Relaxed structures: P21/c Co2Al9(101) on P42/nmc ZrO2(101)

1 cell of Co2Al9(101) on 3 of ZrO2(101), with [010] along [10-1]; the film is strained by +1.7% and −0.8% in the plane and −0.2% along its normal. The learned potential PET-MAD placed the film on the substrate, for up to three pairs of terminations. DFT then relaxed up to 6 Å on each side of the interface, with the rest of the substrate held and the rest of the film rigid, and the same atoms of each slab alone.

The interface (45 Al, 10 Co, 84 O and 42 Zr atoms), relaxed in r2SCAN+rVV10:
181
Lattice="0 6.3232 0 -10.7875 0 0 0 0 46.08" pbc="T T F"
O -9.009 5.756 6.926
O -5.413 5.756 6.926
O -1.818 5.756 6.926
O -10.786 2.259 7.142
O -7.19 2.259 7.142
O -3.594 2.259 7.142
Zr -8.994 1.315 7.755
Zr -5.399 1.315 7.755
Zr -1.803 1.315 7.755
Zr -10.769 4.576 7.872
Zr -7.173 4.576 7.872
Zr -3.577 4.576 7.872
O -8.983 3.701 8.444
O -5.387 3.701 8.444
O -1.791 3.701 8.444
O -7.2 0.112 8.703
O -3.604 0.112 8.703
O -0.009 0.112 8.703
O -8.995 1.537 9.84
O -5.399 1.537 9.84
O -1.803 1.537 9.84
O -10.783 4.298 10.108
O -7.187 4.298 10.108
O -3.591 4.298 10.108
Zr -8.988 3.415 10.7
Zr -5.392 3.415 10.7
Zr -1.796 3.415 10.7
Zr -10.786 0.289 10.755
Zr -7.19 0.289 10.755
Zr -3.594 0.289 10.755
O -8.988 5.743 11.327
O -5.393 5.743 11.327
O -1.797 5.743 11.327
O -7.193 2.171 11.606
O -3.597 2.171 11.606
O -0.001 2.171 11.606
O -8.99 3.611 12.79
O -5.394 3.611 12.79
O -1.798 3.611 12.79
O -7.192 0.022 13.085
O -3.596 0.022 13.085
O 0 0.022 13.085
Zr -7.192 2.328 13.677
Zr -3.596 2.328 13.677
Zr 0 2.328 13.677
Zr -8.99 5.489 13.677
Zr -5.394 5.489 13.677
Zr -1.798 5.489 13.677
O -8.99 1.471 14.269
O -5.394 1.471 14.269
O -1.798 1.471 14.269
O -7.192 4.206 14.563
O -3.596 4.206 14.563
O 0 4.206 14.563
O -8.99 5.655 15.748
O -5.394 5.655 15.748
O -1.798 5.655 15.748
O -7.192 2.067 16.042
O -3.596 2.067 16.042
O 0 2.067 16.042
Zr -8.99 1.211 16.634
Zr -5.394 1.211 16.634
Zr -1.798 1.211 16.634
Zr -7.192 4.372 16.634
Zr -3.596 4.372 16.634
Zr 0 4.372 16.634
O -8.99 3.516 17.226
O -5.394 3.516 17.226
O -1.798 3.516 17.226
O -7.192 6.251 17.521
O -3.596 6.251 17.521
O 0 6.251 17.521
O -8.99 1.377 18.705
O -5.394 1.377 18.705
O -1.798 1.377 18.705
O -7.192 4.112 19
O -3.596 4.112 19
O 0 4.112 19
Zr -7.192 0.094 19.592
Zr -3.596 0.094 19.592
Zr 0 0.094 19.592
Zr -8.99 3.256 19.592
Zr -5.394 3.256 19.592
Zr -1.798 3.256 19.592
O -8.99 5.561 20.184
O -5.394 5.561 20.184
O -1.798 5.561 20.184
O -7.192 1.973 20.479
O -3.596 1.973 20.479
O 0 1.973 20.479
O -1.766 3.37 21.638
O -8.981 3.443 21.686
O -5.475 3.475 21.689
O -7.226 6.168 21.941
O -3.556 6.138 21.951
O -0.003 6.128 21.966
Zr -10.782 2.089 22.514
Zr -1.794 5.236 22.518
Zr -3.573 2.083 22.553
Zr -7.146 2.274 22.556
Zr -8.979 5.314 22.617
Zr -5.424 5.379 22.572
O -5.377 1.244 22.994
O -8.96 1.312 23.151
O -1.761 1.257 23.209
O -3.535 3.975 23.363
O -0.093 3.87 23.493
O -7.275 4.194 23.537
O -1.845 5.44 24.594
O -5.148 5.466 24.641
O -9.528 5.581 24.656
O -7.017 2.04 24.765
O -3.57 1.912 24.88
O -0.049 1.85 25.185
Zr -8.805 1.103 25.36
Zr -3.574 4.172 25.397
Zr -1.854 0.93 25.451
Zr -10.747 4.113 25.55
Zr -5.409 1.019 25.673
Zr -7.004 4.113 25.682
O -7.228 6.122 25.827
O -8.874 3.245 26.087
O -5.236 3.258 26.188
O -1.852 3.544 26.347
O -3.587 6.218 26.532
O -0.754 5.916 26.912
Co -7.927 0.122 27.659
Al -8.629 2.547 27.924
Al -10.43 0.691 27.967
Al -1.487 4.427 28.083
Al -3.743 6.123 28.333
Al -6.115 1.473 28.522
Al -4.296 3.604 28.935
Al -6.893 4.442 28.88
Co -10.688 2.878 29.09
Al -9.531 4.902 29.093
Al -2.042 2.081 29.403
Co -4.204 1.455 29.984
Al -7.903 0.379 30.116
Al -10.696 0.91 30.569
Al -5.251 5.665 30.585
Al -8.866 2.88 30.788
Al -2.522 6.079 30.806
Al -6.193 2.479 31.103
Al -0.794 3.947 31.085
Al -3.511 3.403 31.442
Co -7.256 4.645 31.417
Al -9.394 5.368 32.008
Al -4.339 1.009 32.482
Co -0.779 6.096 32.457
Al -7.168 0.386 32.793
Al -1.743 1.971 32.818
Al -5.418 4.645 33.117
Al -9.919 1.481 33.182
Al -8.158 3.539 33.469
Al -2.761 5.139 33.509
Co -3.744 2.952 33.825
Al -0.147 4.181 33.8
Al -5.913 2.198 34.273
Co -8.095 1.485 34.793
Al -0.969 0.249 34.865
Al -9.094 5.63 35.148
Al -3.696 0.829 35.192
Al -1.97 2.95 35.456
Al -6.422 6.116 35.5
Al -4.587 4.14 35.685
Al -10.05 2.498 35.802
Al -7.341 3.434 36.131
Co -0.288 4.659 36.297
Al -2.411 5.341 36.952
Al -8.241 1.084 37.244
Co -4.585 6.034 37.185
Al -0.159 0.493 37.51
Al -5.696 1.688 37.719
Al -3.052 1.548 37.795
Al -9.179 4.633 37.78
Al -0.949 3.149 38.037
Al -6.652 5.332 38.16
Co -7.43 3.109 38.442
Al -4.48 3.908 38.378
Al -9.505 2.301 39.196

The strained slab of P21/c Co2Al9(101) alone (45 Al and 10 Co atoms), relaxed in r2SCAN+rVV10:
55
Lattice="0 6.3232 0 -10.7875 0 0 0 0 25.6" pbc="T T F"
Co -8.13 0.18 7.113
Al -10.562 0.866 7.189
Al -8.529 2.451 7.389
Al -6.091 1.203 7.637
Al -3.698 6.115 7.585
Al -1.447 4.793 7.766
Al -9.609 4.902 7.946
Al -6.944 4.62 8.026
Al -4.462 3.606 8.148
Co -10.755 2.952 8.401
Al -2.116 2.161 8.477
Co -4.249 1.5 9.201
Al -8.035 0.389 9.412
Al -5.288 5.697 9.844
Al -0.003 1.06 9.896
Al -8.923 3.022 10.041
Al -2.567 6.16 10.086
Al -6.273 2.525 10.221
Al -0.875 3.985 10.392
Al -3.562 3.433 10.679
Co -7.27 4.699 10.73
Al -9.453 5.41 11.243
Al -4.409 1.078 11.73
Co -0.823 6.149 11.746
Al -7.201 0.44 12.041
Al -1.793 2.012 12.104
Al -9.95 1.518 12.448
Al -5.45 4.682 12.382
Al -8.19 3.576 12.735
Al -2.793 5.176 12.775
Co -3.776 2.989 13.091
Al -0.178 4.218 13.066
Al -5.945 2.235 13.539
Al -1.001 0.287 14.131
Co -8.127 1.523 14.059
Al -9.126 5.667 14.414
Al -3.728 0.867 14.458
Al -2.002 2.988 14.722
Al -6.454 6.153 14.766
Al -4.619 4.178 14.951
Al -10.082 2.535 15.068
Al -7.373 3.471 15.397
Co -0.319 4.696 15.563
Al -2.442 5.378 16.218
Al -8.273 1.121 16.51
Co -4.616 6.071 16.451
Al -0.191 0.53 16.776
Al -5.728 1.726 16.985
Al -9.211 4.67 17.046
Al -3.083 1.585 17.061
Al -0.981 3.186 17.303
Al -6.684 5.369 17.425
Al -4.512 3.945 17.643
Co -7.462 3.147 17.708
Al -9.537 2.338 18.462

The strained slab of P21/c Co2Al9(101) alone (45 Al and 10 Co atoms), relaxed in r2SCAN+rVV10:
55
Lattice="0 6.3232 0 -10.7875 0 0 0 0 25.6" pbc="T T F"
Co -9.64 3.165 7.089
Al -1.077 2.448 7.164
Al -6.405 0.672 7.983
Co -3.158 1.591 7.965
Al -4.098 5.742 8.253
Al -9.625 1.357 8.385
Al -7.635 3.141 8.412
Al -1.529 0.046 8.607
Al -5.026 2.851 8.752
Al -10.588 4.207 8.875
Al -2.468 3.589 9.145
Co -6.1 4.908 9.245
Al -8.276 5.564 9.546
Co -10.408 6.314 10.129
Al -3.326 1.236 10.283
Al -0.667 2.172 10.566
Al -6.083 0.56 10.668
Al -8.722 1.696 10.942
Al -4.272 4.859 10.875
Al -7.005 3.785 11.189
Al -1.616 5.354 11.247
Al -9.762 4.369 11.526
Co -2.618 3.179 11.644
Al -4.804 2.443 12.087
Al -10.552 0.482 12.598
Co -6.956 1.694 12.604
Al -7.955 5.823 12.914
Al -2.556 1.125 12.964
Al -5.305 0 13.32
Al -0.805 3.159 13.255
Al -8.947 2.668 13.621
Al -3.56 4.269 13.576
Al -6.326 3.638 13.939
Co -9.932 4.852 13.972
Al -1.327 5.599 14.362
Co -3.486 0.011 14.918
Al -7.119 1.234 14.963
Al -4.475 2.182 15.249
Al -9.915 0.633 15.312
Al -1.798 1.687 15.633
Al -8.148 4.879 15.595
Al -0.07 3.764 15.906
Al -5.417 5.303 15.96
Al -2.809 4.419 16.238
Co -6.444 3.152 16.422
Al -8.601 2.438 16.865
Co -10.762 1.768 17.326
Al -3.67 0.462 17.412
Al -6.384 0.926 17.582
Al -1.07 5.983 17.651
Al -4.559 3.135 17.863
Al -9.206 0.023 17.981
Al -1.966 2.689 18.206
Al -7.213 4.574 18.169
Al -10.222 3.858 18.528

The interface (45 Al, 10 Co, 84 O and 42 Zr atoms), relaxed in r2SCAN+rVV10:
181
Lattice="0 6.3232 0 -10.7875 0 0 0 0 44.8" pbc="T T F"
O -9.009 5.756 6.559
O -5.413 5.756 6.559
O -1.818 5.756 6.559
O -10.786 2.259 6.775
O -7.19 2.259 6.775
O -3.594 2.259 6.775
Zr -8.994 1.315 7.388
Zr -5.399 1.315 7.388
Zr -1.803 1.315 7.388
Zr -10.769 4.576 7.505
Zr -7.173 4.576 7.505
Zr -3.577 4.576 7.505
O -8.983 3.701 8.077
O -5.387 3.701 8.077
O -1.791 3.701 8.077
O -7.2 0.112 8.336
O -3.604 0.112 8.336
O -0.009 0.112 8.336
O -8.995 1.537 9.473
O -5.399 1.537 9.473
O -1.803 1.537 9.473
O -10.783 4.298 9.741
O -7.187 4.298 9.741
O -3.591 4.298 9.741
Zr -8.988 3.415 10.333
Zr -5.392 3.415 10.333
Zr -1.796 3.415 10.333
Zr -10.786 0.289 10.388
Zr -7.19 0.289 10.388
Zr -3.594 0.289 10.388
O -8.988 5.743 10.96
O -5.393 5.743 10.96
O -1.797 5.743 10.96
O -7.193 2.171 11.239
O -3.597 2.171 11.239
O -0.001 2.171 11.239
O -8.99 3.611 12.423
O -5.394 3.611 12.423
O -1.798 3.611 12.423
O -7.192 0.022 12.718
O -3.596 0.022 12.718
O 0 0.022 12.718
Zr -7.192 2.328 13.31
Zr -3.596 2.328 13.31
Zr 0 2.328 13.31
Zr -8.99 5.489 13.31
Zr -5.394 5.489 13.31
Zr -1.798 5.489 13.31
O -8.99 1.471 13.902
O -5.394 1.471 13.902
O -1.798 1.471 13.902
O -7.192 4.206 14.196
O -3.596 4.206 14.196
O 0 4.206 14.196
O -8.99 5.655 15.381
O -5.394 5.655 15.381
O -1.798 5.655 15.381
O -7.192 2.067 15.675
O -3.596 2.067 15.675
O 0 2.067 15.675
Zr -8.99 1.211 16.267
Zr -5.394 1.211 16.267
Zr -1.798 1.211 16.267
Zr -7.192 4.372 16.267
Zr -3.596 4.372 16.267
Zr 0 4.372 16.267
O -8.99 3.516 16.86
O -5.394 3.516 16.86
O -1.798 3.516 16.86
O -7.192 6.251 17.154
O -3.596 6.251 17.154
O 0 6.251 17.154
O -8.99 1.377 18.338
O -5.394 1.377 18.338
O -1.798 1.377 18.338
O -7.192 4.112 18.633
O -3.596 4.112 18.633
O 0 4.112 18.633
Zr -7.192 0.094 19.225
Zr -3.596 0.094 19.225
Zr 0 0.094 19.225
Zr -8.99 3.256 19.225
Zr -5.394 3.256 19.225
Zr -1.798 3.256 19.225
O -8.99 5.561 19.817
O -5.394 5.561 19.817
O -1.798 5.561 19.817
O -7.192 1.973 20.112
O -3.596 1.973 20.112
O 0 1.973 20.112
O -8.98 3.426 21.308
O -5.457 3.441 21.303
O -1.791 3.412 21.294
O -7.207 6.138 21.579
O -10.773 6.153 21.605
O -3.579 6.158 21.556
Zr -5.389 5.34 22.141
Zr -10.766 2.1 22.198
Zr -3.562 2.123 22.178
Zr -7.165 2.17 22.175
Zr -8.994 5.297 22.231
Zr -1.791 5.298 22.166
O -5.372 1.236 22.687
O -8.935 1.269 22.788
O -1.792 1.27 22.774
O -3.618 4.05 23
O -0.01 3.971 23.085
O -7.269 4.068 23.138
O -1.813 5.426 24.212
O -5.384 5.429 24.255
O -9.248 5.507 24.341
O -10.739 1.836 24.516
O -7.06 1.91 24.468
O -3.626 1.964 24.468
Zr -3.541 4.245 25.02
Zr -8.845 1.037 25.116
Zr -5.299 1.014 25.143
Zr -0.002 4.119 25.131
Zr -1.757 1.047 25.223
Zr -7.039 4.146 25.175
O -1.861 3.296 25.739
O -8.886 3.353 25.75
O -3.597 6.149 25.926
O -5.266 3.382 26.023
O -7.228 5.989 26.041
O -0.582 5.914 26.31
Al -8.763 2.41 27.44
Co -0.077 1.38 27.609
Al -3.796 0.361 27.674
Al -6.788 0.571 27.672
Al -2.095 2.761 27.717
Al -4.8 3.068 27.936
Al -1.189 5.626 28.04
Al -9.369 6.126 28.57
Al -7.453 3.975 28.894
Co -3.122 4.691 28.934
Al -10.524 3.434 28.964
Al -5.294 5.349 29.428
Co -7.458 6.145 29.903
Al -0.483 1.081 29.991
Al -3.112 0.377 30.383
Al -8.589 1.929 30.383
Al -5.831 1.561 30.522
Al -1.382 4.702 30.705
Al -4.022 3.587 30.922
Al -9.474 5.181 31.114
Co -10.504 3.005 31.391
Al -6.789 4.219 31.354
Al -1.881 2.244 31.851
Co -4.056 1.52 32.289
Al -7.583 0.33 32.355
Al -10.426 0.946 32.704
Al -4.995 5.651 32.674
Al -8.675 2.981 32.995
Al -2.388 6.145 33.06
Al -6.023 2.497 33.319
Al -0.642 4.076 33.347
Al -3.388 3.425 33.683
Co -7.001 4.676 33.691
Al -9.173 5.415 34.157
Al -4.258 1.089 34.742
Co -0.56 6.116 34.695
Al -6.949 0.499 35.044
Al -1.563 1.963 35.159
Al -5.245 4.672 35.32
Al -9.7 1.491 35.358
Al -7.825 3.443 35.522
Al -2.539 5.145 35.592
Al -10.598 4.11 35.989
Co -3.558 3.015 36.217
Al -5.695 2.355 36.928
Co -7.855 1.579 37.027
Al -3.385 0.901 37.31
Al -9.002 5.929 37.382
Al -0.871 6.268 37.35
Al -6.348 6.056 37.645
Al -1.693 3.242 37.745
Al -4.126 4.671 37.83
Al -10.037 2.077 38.029
Al -8.001 3.685 38.215
Co -10.463 4.35 38.287

The strained slab of P21/c Co2Al9(101) alone (45 Al and 10 Co atoms), relaxed in r2SCAN+rVV10:
55
Lattice="0 6.3232 0 -10.7875 0 0 0 0 25.6" pbc="T T F"
Al -9.144 2.036 7.099
Al -3.237 0.459 7.908
Co -0.413 1.239 7.905
Al -1.139 5.327 8.173
Al -6.863 1.329 8.276
Al -2.108 2.733 8.481
Al -9.444 6.058 8.531
Al -4.709 2.791 8.571
Al -7.708 3.886 8.846
Al -10.374 3.26 9.081
Co -3.225 4.659 9.155
Al -5.393 5.381 9.263
Co -7.507 6.042 9.98
Al -0.475 0.929 10.211
Al -8.558 1.861 10.535
Al -3.244 0.244 10.627
Al -1.392 4.573 10.819
Al -5.822 1.433 10.85
Al -4.106 3.592 11.163
Al -9.516 5.095 11.183
Al -6.821 4.135 11.426
Co -10.508 2.897 11.562
Al -1.904 2.17 12.046
Al -7.645 0.207 12.52
Co -4.051 1.428 12.518
Al -10.438 0.857 12.88
Al -5.044 5.579 12.874
Al -8.687 2.891 13.171
Al -2.4 6.055 13.236
Al -6.035 2.407 13.495
Al -0.654 3.986 13.523
Al -3.4 3.335 13.859
Co -7.013 4.587 13.868
Al -9.184 5.325 14.333
Al -4.269 0.999 14.918
Co -0.572 6.026 14.871
Al -6.961 0.409 15.22
Al -1.575 1.873 15.335
Al -9.711 1.401 15.534
Al -5.257 4.583 15.496
Al -7.837 3.354 15.698
Al -2.551 5.056 15.768
Al -10.61 4.02 16.165
Co -3.57 2.925 16.393
Al -5.707 2.265 17.104
Co -7.867 1.489 17.203
Al -3.397 0.811 17.486
Al -0.883 6.178 17.526
Al -9.014 5.839 17.558
Al -6.36 5.966 17.821
Al -1.704 3.152 17.921
Al -4.137 4.581 18.006
Al -10.049 1.988 18.205
Al -8.012 3.595 18.391
Co -10.475 4.261 18.463
